Relaxed structures from a DFT study of the bcc Mo(110) / 7.2 O atoms per nm² / hcp Ru(0001) junction

They can include metastable forms and reference structures, such as a clean host or a free molecule. Learned potentials proposed many of the starting structures, and made any amorphous part.

The stack (Mo71O7Ru75), relaxed in r2SCAN under constraints:
153
Lattice="8.1495 0 0 1.4341 11.8579 0 0 0 34" pbc="T T F"
Mo 1.506 0.423 6.5
Mo 4.519 1.27 6.5
Mo 7.532 2.117 6.5
Mo 2.396 2.964 6.5
Mo 5.409 3.811 6.5
Mo 8.422 4.658 6.5
Mo 3.285 5.505 6.5
Mo 6.298 6.352 6.5
Mo 1.162 7.199 6.5
Mo 4.175 8.046 6.5
Mo 7.188 8.893 6.5
Mo 2.051 9.74 6.5
Mo 5.064 10.587 6.5
Mo 8.077 11.434 6.5
Mo 0 0 8.745
Mo 3.013 0.847 8.745
Mo 6.026 1.694 8.745
Mo 0.889 2.541 8.745
Mo 3.902 3.388 8.745
Mo 6.915 4.235 8.745
Mo 1.779 5.082 8.745
Mo 4.792 5.929 8.745
Mo 7.805 6.776 8.745
Mo 2.668 7.623 8.745
Mo 5.681 8.47 8.745
Mo 8.694 9.317 8.745
Mo 3.558 10.164 8.745
Mo 6.571 11.011 8.745
Mo 5.056 10.574 10.933
Mo 1.506 0.451 10.997
Mo 4.516 1.296 10.971
Mo 7.531 2.136 11.033
Mo 2.399 2.978 10.99
Mo 5.415 3.817 11.006
Mo 8.423 4.656 11.033
Mo 3.293 5.482 10.994
Mo 6.305 6.33 11.046
Mo 1.142 7.194 10.997
Mo 4.174 8.023 10.954
Mo 7.185 8.865 11.009
Mo 2.033 9.774 10.963
Mo 8.077 11.445 10.996
Mo 3.146 0.816 13.046
Mo 2.618 7.671 13.036
Mo 5.586 8.497 13.115
Mo 3.512 10.168 13.082
Mo 6.587 10.995 13.07
Mo 4.839 5.845 13.239
Mo 6.038 1.734 13.268
Mo 0.874 2.611 13.344
Mo 3.93 3.432 13.271
Mo 1.734 5.063 13.276
Mo 8.056 0.064 13.361
Mo 6.946 4.205 13.361
Mo 7.949 6.72 13.383
Mo 8.785 9.341 13.351
O 2.732 2.164 14.59
O 6.955 9.488 14.605
O 5.665 7.124 14.725
O 3.018 11.633 14.663
O 5.572 11.773 14.786
O 3.088 6.965 14.859
O 4.346 9.393 14.856
Mo 5.57 3.862 15.725
Mo 7.023 1.58 15.849
Mo 2.852 3.875 15.906
Mo 8.333 3.914 15.883
Mo 1.459 1.466 16.046
Mo 4.291 1.566 16.02
Mo 1.552 6.209 15.995
Mo 7.057 6.197 15.984
Mo 8.398 8.603 15.984
Mo 1.574 10.946 16.029
Mo 7.11 11.082 16.024
Mo 2.892 8.6 16.072
Mo 4.365 6.165 16.187
Mo 5.715 8.627 16.195
Mo 4.32 10.969 16.206
Ru 5.631 2.306 18.128
Ru 6.967 4.647 18.15
Ru 1.546 4.66 18.148
Ru 2.89 2.298 18.156
Ru 8.319 2.311 18.154
Ru 4.259 4.609 18.167
Ru 2.921 7.034 18.212
Ru 5.67 7.039 18.24
Ru 8.363 7.027 18.167
Ru 1.568 9.397 18.196
Ru 4.296 9.391 18.237
Ru 7.051 9.435 18.214
Ru 2.935 11.773 18.235
Ru 5.71 11.798 18.199
Ru 8.413 11.796 18.169
Ru 1.532 1.502 20.343
Ru 4.261 1.509 20.338
Ru 6.967 1.507 20.339
Ru 2.901 3.865 20.334
Ru 5.63 3.861 20.332
Ru 8.336 3.871 20.321
Ru 1.566 6.23 20.336
Ru 4.28 6.22 20.347
Ru 7.01 6.221 20.339
Ru 2.936 8.606 20.371
Ru 5.667 8.613 20.377
Ru 8.376 8.603 20.367
Ru 1.594 10.979 20.374
Ru 4.324 10.988 20.366
Ru 7.04 10.992 20.358
Ru 2.898 2.289 22.456
Ru 5.617 2.292 22.454
Ru 8.329 2.295 22.452
Ru 1.552 4.655 22.455
Ru 4.272 4.653 22.456
Ru 6.987 4.656 22.461
Ru 2.929 7.025 22.466
Ru 5.647 7.026 22.462
Ru 8.361 7.028 22.46
Ru 1.588 9.406 22.467
Ru 4.303 9.402 22.472
Ru 7.022 9.407 22.472
Ru 2.96 11.784 22.466
Ru 5.677 11.783 22.466
Ru 8.394 11.786 22.461
Ru 1.54 1.497 24.573
Ru 4.256 1.497 24.573
Ru 6.973 1.497 24.573
Ru 2.913 3.868 24.573
Ru 5.63 3.868 24.573
Ru 8.346 3.868 24.573
Ru 1.57 6.24 24.573
Ru 4.287 6.24 24.573
Ru 7.003 6.24 24.573
Ru 2.943 8.611 24.573
Ru 5.66 8.611 24.573
Ru 8.376 8.611 24.573
Ru 1.6 10.983 24.573
Ru 4.317 10.983 24.573
Ru 7.033 10.983 24.573
Ru 2.901 2.29 26.694
Ru 5.617 2.29 26.694
Ru 8.334 2.29 26.694
Ru 1.558 4.662 26.694
Ru 4.274 4.662 26.694
Ru 6.991 4.662 26.694
Ru 2.931 7.033 26.694
Ru 5.647 7.033 26.694
Ru 8.364 7.033 26.694
Ru 1.588 9.405 26.694
Ru 4.304 9.405 26.694
Ru 7.021 9.405 26.694
Ru 2.961 11.776 26.694
Ru 5.678 11.776 26.694
Ru 8.394 11.776 26.694

The stack (Mo71O7Ru75), relaxed in r2SCAN under constraints:
153
Lattice="8.1495 0 0 1.4341 11.8579 0 0 0 34" pbc="T T F"
Mo 1.506 0.423 6.5
Mo 4.519 1.27 6.5
Mo 7.532 2.117 6.5
Mo 2.396 2.964 6.5
Mo 5.409 3.811 6.5
Mo 8.422 4.658 6.5
Mo 3.285 5.505 6.5
Mo 6.298 6.352 6.5
Mo 1.162 7.199 6.5
Mo 4.175 8.046 6.5
Mo 7.188 8.893 6.5
Mo 2.051 9.74 6.5
Mo 5.064 10.587 6.5
Mo 8.077 11.434 6.5
Mo 0 0 8.745
Mo 3.013 0.847 8.745
Mo 6.026 1.694 8.745
Mo 0.889 2.541 8.745
Mo 3.902 3.388 8.745
Mo 6.915 4.235 8.745
Mo 1.779 5.082 8.745
Mo 4.792 5.929 8.745
Mo 7.805 6.776 8.745
Mo 2.668 7.623 8.745
Mo 5.681 8.47 8.745
Mo 8.694 9.317 8.745
Mo 3.558 10.164 8.745
Mo 6.571 11.011 8.745
Mo 1.498 0.417 11.008
Mo 4.526 1.271 11.033
Mo 7.537 2.113 10.981
Mo 2.407 2.928 10.982
Mo 5.417 3.813 11.017
Mo 8.435 4.649 10.979
Mo 3.309 5.472 10.956
Mo 6.29 6.37 11.003
Mo 1.16 7.213 10.952
Mo 4.179 8.049 10.986
Mo 7.157 8.913 10.99
Mo 2.025 9.758 10.991
Mo 5.05 10.598 11.022
Mo 8.074 11.441 10.986
Mo 2.734 7.578 13.027
Mo 6.96 4.251 13.091
Mo 1.861 5.054 13.094
Mo 7.806 6.817 13.093
Mo 8.539 9.332 13.148
Mo 8.119 0.094 13.215
Mo 6.054 1.635 13.234
Mo 0.924 2.497 13.272
Mo 3.779 3.363 13.335
Mo 4.713 5.98 13.336
Mo 5.55 8.552 13.343
Mo 3.627 10.206 13.323
Mo 6.556 11.024 13.302
Mo 3.006 0.83 13.369
O 5.535 3.277 14.589
O 6.696 5.717 14.621
O 1.545 10.409 14.607
O 8.059 3.458 14.813
O 8.175 8.102 14.813
O 1.213 5.784 14.883
O 2.575 8.181 14.935
Mo 8.104 11.366 15.776
Mo 2.627 1.868 15.908
Mo 5.369 11.299 15.85
Mo 2.788 11.38 15.927
Mo 5.291 1.741 16.013
Mo 8.055 1.751 15.989
Mo 4.024 4.191 15.965
Mo 5.343 6.602 15.989
Mo 4.09 8.956 16.048
Mo 6.717 9.015 15.959
Mo 1.336 4.158 16.106
Mo 2.724 6.521 16.069
Mo 6.689 4.182 16.179
Mo 8.038 6.572 16.196
Mo 1.3 8.997 16.245
Ru 6.699 1.009 18.126
Ru 6.778 10.532 18.124
Ru 1.273 1.04 18.159
Ru 3.969 1.025 18.166
Ru 2.68 3.4 18.186
Ru 5.343 3.388 18.215
Ru 8.083 3.386 18.218
Ru 1.313 5.766 18.221
Ru 4.04 5.769 18.192
Ru 2.696 8.126 18.222
Ru 5.404 8.151 18.186
Ru 4.052 10.528 18.152
Ru 1.333 10.578 18.211
Ru 6.707 5.777 18.254
Ru 8.085 8.144 18.252
Ru 5.346 1.81 20.339
Ru 2.701 11.319 20.337
Ru 5.416 11.31 20.313
Ru 8.112 11.315 20.343
Ru 2.628 1.824 20.35
Ru 8.056 1.818 20.355
Ru 1.293 4.19 20.36
Ru 4.004 4.198 20.378
Ru 6.722 4.192 20.374
Ru 2.669 6.568 20.369
Ru 5.37 6.579 20.39
Ru 8.098 6.569 20.386
Ru 4.041 8.949 20.351
Ru 1.324 8.955 20.357
Ru 6.742 8.964 20.355
Ru 1.274 1.033 22.463
Ru 3.985 1.029 22.463
Ru 6.702 1.033 22.461
Ru 2.645 3.394 22.468
Ru 5.359 3.394 22.47
Ru 8.079 3.399 22.476
Ru 1.303 5.775 22.481
Ru 4.018 5.772 22.478
Ru 6.733 5.774 22.48
Ru 2.676 8.152 22.473
Ru 5.393 8.154 22.472
Ru 8.107 8.155 22.472
Ru 1.334 10.529 22.467
Ru 4.049 10.526 22.459
Ru 6.766 10.525 22.469
Ru 2.632 1.826 24.581
Ru 5.348 1.826 24.581
Ru 8.065 1.826 24.581
Ru 1.288 4.197 24.581
Ru 4.005 4.197 24.581
Ru 6.721 4.197 24.581
Ru 2.662 6.569 24.581
Ru 5.378 6.569 24.581
Ru 8.095 6.569 24.581
Ru 1.319 8.94 24.581
Ru 4.035 8.94 24.581
Ru 6.752 8.94 24.581
Ru 2.692 11.312 24.581
Ru 5.409 11.312 24.581
Ru 8.125 11.312 24.581
Ru 1.271 1.032 26.703
Ru 3.987 1.032 26.703
Ru 6.704 1.032 26.703
Ru 2.644 3.404 26.703
Ru 5.361 3.404 26.703
Ru 8.077 3.404 26.703
Ru 1.301 5.775 26.703
Ru 4.017 5.775 26.703
Ru 6.734 5.775 26.703
Ru 2.674 8.147 26.703
Ru 5.391 8.147 26.703
Ru 8.107 8.147 26.703
Ru 1.331 10.519 26.703
Ru 4.048 10.519 26.703
Ru 6.764 10.519 26.703

The stack (Mo71O7Ru75), relaxed in r2SCAN under constraints:
153
Lattice="8.1495 0 0 1.4341 11.8579 0 0 0 34" pbc="T T F"
Mo 1.506 0.423 6.5
Mo 4.519 1.27 6.5
Mo 7.532 2.117 6.5
Mo 2.396 2.964 6.5
Mo 5.409 3.811 6.5
Mo 8.422 4.658 6.5
Mo 3.285 5.505 6.5
Mo 6.298 6.352 6.5
Mo 1.162 7.199 6.5
Mo 4.175 8.046 6.5
Mo 7.188 8.893 6.5
Mo 2.051 9.74 6.5
Mo 5.064 10.587 6.5
Mo 8.077 11.434 6.5
Mo 0 0 8.745
Mo 3.013 0.847 8.745
Mo 6.026 1.694 8.745
Mo 0.889 2.541 8.745
Mo 3.902 3.388 8.745
Mo 6.915 4.235 8.745
Mo 1.779 5.082 8.745
Mo 4.792 5.929 8.745
Mo 7.805 6.776 8.745
Mo 2.668 7.623 8.745
Mo 5.681 8.47 8.745
Mo 8.694 9.317 8.745
Mo 3.558 10.164 8.745
Mo 6.571 11.011 8.745
Mo 3.287 5.47 10.948
Mo 1.503 0.419 11.005
Mo 4.523 1.26 11.014
Mo 7.553 2.105 11.01
Mo 2.415 2.924 10.998
Mo 5.438 3.763 10.997
Mo 8.437 4.63 10.985
Mo 6.303 6.351 10.956
Mo 1.152 7.197 10.985
Mo 4.153 8.059 10.987
Mo 7.179 8.944 10.953
Mo 2.04 9.756 11.036
Mo 5.036 10.609 11.007
Mo 8.063 11.473 10.99
Mo 4.863 5.839 13.029
Mo 7.73 6.811 13.006
Mo 1.857 5.032 13.106
Mo 5.72 8.567 13.129
Mo 0.949 2.46 13.232
Mo 6.903 4.147 13.234
Mo 2.627 7.535 13.165
Mo 8.695 9.423 13.178
Mo 3 0.828 13.33
Mo 3.99 3.318 13.292
Mo 3.555 10.201 13.274
Mo 6.589 11.075 13.309
Mo 9.567 11.854 13.32
Mo 6.049 1.688 13.367
O 4.043 8.52 14.644
O 1.306 3.75 14.798
O 2.65 6.094 14.826
O 6.815 8.202 14.841
O 1.343 8.336 14.79
O 8.079 5.923 14.864
O 5.368 6.09 14.973
Mo 1.373 0.445 15.765
Mo 4.141 0.479 15.833
Mo 6.767 0.38 15.859
Mo 8.024 2.734 15.922
Mo 2.712 2.759 15.937
Mo 5.405 2.828 15.914
Mo 1.416 10.021 16.016
Mo 6.859 9.959 15.982
Mo 4.017 5.14 16.113
Mo 4.155 10.079 16.097
Mo 6.727 5.137 16.186
Mo 1.311 5.199 16.23
Mo 8.167 7.548 16.215
Mo 5.411 7.639 16.234
Mo 2.732 7.653 16.204
Ru 2.682 1.236 18.134
Ru 8.135 1.238 18.136
Ru 5.409 1.247 18.155
Ru 1.334 3.577 18.231
Ru 4.056 3.577 18.192
Ru 6.767 3.569 18.223
Ru 2.748 10.745 18.183
Ru 5.491 10.743 18.195
Ru 8.185 10.725 18.164
Ru 2.715 6 18.268
Ru 5.402 5.976 18.263
Ru 8.122 5.976 18.288
Ru 1.374 8.39 18.282
Ru 4.077 8.391 18.308
Ru 6.808 8.379 18.276
Ru 1.332 0.458 20.346
Ru 4.046 0.464 20.322
Ru 6.769 0.454 20.327
Ru 2.704 2.807 20.354
Ru 5.41 2.81 20.362
Ru 8.129 2.802 20.359
Ru 1.356 5.179 20.399
Ru 4.067 5.171 20.403
Ru 6.778 5.174 20.414
Ru 2.728 7.567 20.43
Ru 5.447 7.566 20.423
Ru 8.166 7.565 20.429
Ru 1.394 9.957 20.398
Ru 4.112 9.966 20.396
Ru 6.828 9.951 20.399
Ru 2.688 1.24 22.481
Ru 5.404 1.238 22.482
Ru 8.119 1.239 22.481
Ru 1.343 3.603 22.497
Ru 4.058 3.603 22.496
Ru 6.777 3.601 22.496
Ru 2.715 5.985 22.512
Ru 5.43 5.987 22.513
Ru 8.147 5.983 22.511
Ru 1.376 8.372 22.515
Ru 4.092 8.371 22.512
Ru 6.806 8.373 22.512
Ru 2.749 10.743 22.498
Ru 5.468 10.745 22.494
Ru 8.182 10.746 22.491
Ru 1.326 0.452 24.611
Ru 4.043 0.452 24.611
Ru 6.759 0.452 24.611
Ru 2.7 2.824 24.611
Ru 5.416 2.824 24.611
Ru 8.133 2.824 24.611
Ru 1.357 5.196 24.611
Ru 4.073 5.196 24.611
Ru 6.79 5.196 24.611
Ru 2.73 7.567 24.611
Ru 5.447 7.567 24.611
Ru 8.163 7.567 24.611
Ru 1.387 9.939 24.611
Ru 4.104 9.939 24.611
Ru 6.82 9.939 24.611
Ru 2.687 1.246 26.733
Ru 5.404 1.246 26.733
Ru 8.12 1.246 26.733
Ru 1.344 3.617 26.733
Ru 4.061 3.617 26.733
Ru 6.777 3.617 26.733
Ru 2.718 5.989 26.733
Ru 5.434 5.989 26.733
Ru 8.151 5.989 26.733
Ru 1.375 8.361 26.733
Ru 4.091 8.361 26.733
Ru 6.808 8.361 26.733
Ru 2.748 10.732 26.733
Ru 5.464 10.732 26.733
Ru 8.181 10.732 26.733

The stack (Mo70O7Ru75), relaxed in r2SCAN under constraints:
152
Lattice="8.1495 0 0 1.4341 11.8579 0 0 0 34" pbc="T T F"
Mo 1.506 0.423 6.5
Mo 4.519 1.27 6.5
Mo 7.532 2.117 6.5
Mo 2.396 2.964 6.5
Mo 5.409 3.811 6.5
Mo 8.422 4.658 6.5
Mo 3.285 5.505 6.5
Mo 6.298 6.352 6.5
Mo 1.162 7.199 6.5
Mo 4.175 8.046 6.5
Mo 7.188 8.893 6.5
Mo 2.051 9.74 6.5
Mo 5.064 10.587 6.5
Mo 8.077 11.434 6.5
Mo 0 0 8.745
Mo 3.013 0.847 8.745
Mo 6.026 1.694 8.745
Mo 0.889 2.541 8.745
Mo 3.902 3.388 8.745
Mo 6.915 4.235 8.745
Mo 1.779 5.082 8.745
Mo 4.792 5.929 8.745
Mo 7.805 6.776 8.745
Mo 2.668 7.623 8.745
Mo 5.681 8.47 8.745
Mo 8.694 9.317 8.745
Mo 3.558 10.164 8.745
Mo 6.571 11.011 8.745
Mo 6.32 6.328 10.948
Mo 1.502 0.43 10.983
Mo 4.508 1.27 11.003
Mo 7.534 2.12 11.016
Mo 2.399 2.963 10.975
Mo 5.415 3.784 10.983
Mo 8.426 4.661 10.997
Mo 3.3 5.509 11.002
Mo 1.166 7.216 11.009
Mo 4.171 8.06 10.974
Mo 7.194 8.894 10.978
Mo 2.024 9.739 11.004
Mo 5.038 10.612 10.982
Mo 8.061 11.445 11.012
Mo 5.73 8.459 13.006
Mo 1.77 5.106 13.064
Mo 2.984 0.945 13.205
Mo 0.917 2.474 13.238
Mo 4.937 5.905 13.166
Mo 3.373 10.174 13.188
Mo 8.12 0.023 13.27
Mo 6.013 1.69 13.347
Mo 3.938 3.368 13.277
Mo 6.839 4.19 13.284
Mo 7.756 6.846 13.304
Mo 2.794 7.634 13.278
Mo 8.574 9.396 13.305
Mo 6.625 11.058 13.296
O 1.426 6.565 14.511
O 8.521 4.158 14.566
O 4.501 11.276 14.606
O 2.852 4.364 14.779
O 4.049 6.707 14.797
O 3.014 8.964 14.828
O 5.534 9.062 14.905
Mo 1.481 0.345 15.745
Mo 6.909 0.304 15.8
Mo 5.583 2.792 15.849
Mo 4.334 0.392 15.874
Mo 2.874 2.642 15.915
Mo 6.972 5.108 15.89
Mo 8.411 7.506 15.943
Mo 1.561 9.842 15.892
Mo 8.267 2.624 15.951
Mo 5.664 7.348 15.957
Mo 7.059 9.808 15.993
Mo 4.245 5.115 16.062
Mo 1.508 5.125 16.165
Mo 4.246 9.806 16.251
Ru 1.525 1.881 18.06
Ru 4.246 1.909 18.087
Ru 6.944 1.899 18.096
Ru 8.311 4.246 18.138
Ru 5.652 4.275 18.111
Ru 7.014 6.645 18.103
Ru 8.39 9.024 18.141
Ru 1.6 11.399 18.054
Ru 7.025 11.397 18.086
Ru 4.314 11.463 18.147
Ru 2.91 4.261 18.167
Ru 1.586 6.685 18.165
Ru 4.263 6.669 18.152
Ru 2.897 8.956 18.179
Ru 5.677 8.979 18.169
Ru 6.958 0.325 20.242
Ru 1.502 0.329 20.27
Ru 4.244 0.337 20.268
Ru 2.882 2.685 20.279
Ru 5.601 2.698 20.274
Ru 8.32 2.684 20.263
Ru 1.539 5.08 20.28
Ru 4.276 5.078 20.271
Ru 6.98 5.073 20.289
Ru 2.932 7.439 20.327
Ru 5.642 7.418 20.28
Ru 8.356 7.436 20.295
Ru 1.583 9.834 20.277
Ru 4.287 9.826 20.267
Ru 7.017 9.822 20.276
Ru 1.528 1.907 22.387
Ru 4.25 1.909 22.389
Ru 6.96 1.904 22.389
Ru 2.905 4.272 22.39
Ru 5.621 4.27 22.392
Ru 8.336 4.271 22.392
Ru 1.561 6.648 22.406
Ru 4.281 6.649 22.412
Ru 6.998 6.649 22.403
Ru 2.935 9.026 22.4
Ru 5.654 9.025 22.387
Ru 8.368 9.026 22.387
Ru 1.591 11.397 22.398
Ru 4.309 11.401 22.393
Ru 7.024 11.396 22.388
Ru 1.517 0.328 24.506
Ru 4.233 0.328 24.506
Ru 6.95 0.328 24.506
Ru 2.89 2.7 24.506
Ru 5.607 2.7 24.506
Ru 8.323 2.7 24.506
Ru 1.547 5.072 24.506
Ru 4.264 5.072 24.506
Ru 6.98 5.072 24.506
Ru 2.921 7.443 24.506
Ru 5.637 7.443 24.506
Ru 8.354 7.443 24.506
Ru 1.578 9.815 24.506
Ru 4.294 9.815 24.506
Ru 7.011 9.815 24.506
Ru 1.529 1.906 26.627
Ru 4.246 1.906 26.627
Ru 6.962 1.906 26.627
Ru 2.903 4.278 26.627
Ru 5.619 4.278 26.627
Ru 8.336 4.278 26.627
Ru 1.56 6.65 26.627
Ru 4.276 6.65 26.627
Ru 6.993 6.65 26.627
Ru 2.933 9.021 26.627
Ru 5.65 9.021 26.627
Ru 8.366 9.021 26.627
Ru 1.59 11.393 26.627
Ru 4.307 11.393 26.627
Ru 7.023 11.393 26.627

The stack (Mo71O7Ru75), relaxed in r2SCAN under constraints:
153
Lattice="8.1495 0 0 1.4341 11.8579 0 0 0 34" pbc="T T F"
Mo 1.506 0.423 6.5
Mo 4.519 1.27 6.5
Mo 7.532 2.117 6.5
Mo 2.396 2.964 6.5
Mo 5.409 3.811 6.5
Mo 8.422 4.658 6.5
Mo 3.285 5.505 6.5
Mo 6.298 6.352 6.5
Mo 1.162 7.199 6.5
Mo 4.175 8.046 6.5
Mo 7.188 8.893 6.5
Mo 2.051 9.74 6.5
Mo 5.064 10.587 6.5
Mo 8.077 11.434 6.5
Mo 0 0 8.745
Mo 3.013 0.847 8.745
Mo 6.026 1.694 8.745
Mo 0.889 2.541 8.745
Mo 3.902 3.388 8.745
Mo 6.915 4.235 8.745
Mo 1.779 5.082 8.745
Mo 4.792 5.929 8.745
Mo 7.805 6.776 8.745
Mo 2.668 7.623 8.745
Mo 5.681 8.47 8.745
Mo 8.694 9.317 8.745
Mo 3.558 10.164 8.745
Mo 6.571 11.011 8.745
Mo 4.518 1.233 10.94
Mo 1.499 0.428 11.002
Mo 7.532 2.144 10.957
Mo 2.385 3.018 10.956
Mo 5.399 3.823 10.992
Mo 8.417 4.67 10.978
Mo 3.267 5.533 11.007
Mo 6.283 6.365 11.017
Mo 1.162 7.203 11.019
Mo 4.18 8.042 11.015
Mo 7.187 8.9 11.014
Mo 2.066 9.732 11.006
Mo 5.068 10.553 11.015
Mo 8.074 11.423 10.974
Mo 2.99 0.897 12.985
Mo 3.938 3.349 13.012
Mo 8.083 0.039 13.111
Mo 6.036 1.679 13.127
Mo 0.858 2.693 13.197
Mo 7.836 6.674 13.186
Mo 8.68 9.387 13.227
Mo 6.853 4.331 13.281
Mo 4.763 6.008 13.337
Mo 2.655 7.676 13.302
Mo 5.635 8.458 13.337
Mo 3.53 10.052 13.316
Mo 6.575 11.041 13.307
Mo 1.712 5.121 13.359
O 7.526 8.198 14.514
O 7.738 1.672 14.642
O 3.594 4.438 14.733
O 5.03 11.564 14.663
O 2.283 1.967 14.772
O 2.475 11.353 14.813
O 4.943 2.007 14.851
Mo 7.835 5.07 15.804
Mo 1.024 7.456 15.762
Mo 3.813 7.565 15.796
Mo 5.071 9.863 15.925
Mo 5.143 5.138 16
Mo 2.335 9.715 16.036
Mo 7.719 9.827 15.961
Mo 7.683 0.219 16.133
Mo 5.005 0.353 16.092
Mo 0.894 2.774 16.093
Mo 6.403 2.751 16.08
Mo 6.422 7.427 16.084
Mo 2.283 0.383 16.195
Mo 3.617 2.824 16.167
Mo 2.331 5.257 16.16
Ru 7.739 1.938 18.21
Ru 2.292 1.959 18.246
Ru 5.028 1.957 18.22
Ru 0.959 4.326 18.204
Ru 3.702 4.345 18.25
Ru 6.421 4.334 18.169
Ru 5.028 6.677 18.196
Ru 7.798 6.665 18.157
Ru 2.346 6.756 18.187
Ru 3.719 9.063 18.157
Ru 6.414 9.073 18.186
Ru 9.129 9.057 18.181
Ru 2.358 11.414 18.24
Ru 5.097 11.424 18.23
Ru 7.781 11.413 18.223
Ru 7.762 5.123 20.345
Ru 0.979 7.489 20.327
Ru 6.422 7.478 20.314
Ru 2.291 0.372 20.393
Ru 5.009 0.379 20.389
Ru 7.721 0.367 20.387
Ru 0.946 2.751 20.377
Ru 3.668 2.752 20.381
Ru 6.388 2.753 20.368
Ru 2.325 5.135 20.355
Ru 5.059 5.122 20.359
Ru 3.705 7.496 20.358
Ru 2.353 9.843 20.359
Ru 7.79 9.847 20.362
Ru 5.067 9.854 20.367
Ru 7.738 1.95 22.486
Ru 2.306 1.953 22.487
Ru 5.025 1.952 22.488
Ru 0.967 4.33 22.477
Ru 3.682 4.332 22.48
Ru 6.401 4.329 22.478
Ru 2.338 6.702 22.472
Ru 5.059 6.698 22.472
Ru 7.773 6.698 22.471
Ru 3.712 9.063 22.474
Ru 6.43 9.058 22.47
Ru 9.141 9.061 22.477
Ru 2.365 11.43 22.487
Ru 5.085 11.429 22.485
Ru 7.8 11.429 22.479
Ru 2.295 0.373 24.59
Ru 5.011 0.373 24.59
Ru 7.728 0.373 24.59
Ru 0.952 2.745 24.59
Ru 3.668 2.745 24.59
Ru 6.385 2.745 24.59
Ru 2.325 5.116 24.59
Ru 5.042 5.116 24.59
Ru 7.758 5.116 24.59
Ru 0.982 7.488 24.59
Ru 3.699 7.488 24.59
Ru 6.415 7.488 24.59
Ru 2.355 9.859 24.59
Ru 5.072 9.859 24.59
Ru 7.788 9.859 24.59
Ru 2.307 1.951 26.711
Ru 5.024 1.951 26.711
Ru 7.74 1.951 26.711
Ru 0.964 4.323 26.711
Ru 3.681 4.323 26.711
Ru 6.397 4.323 26.711
Ru 2.338 6.694 26.711
Ru 5.054 6.694 26.711
Ru 7.771 6.694 26.711
Ru 3.711 9.066 26.711
Ru 6.428 9.066 26.711
Ru 9.144 9.066 26.711
Ru 2.368 11.437 26.711
Ru 5.084 11.437 26.711
Ru 7.801 11.437 26.711
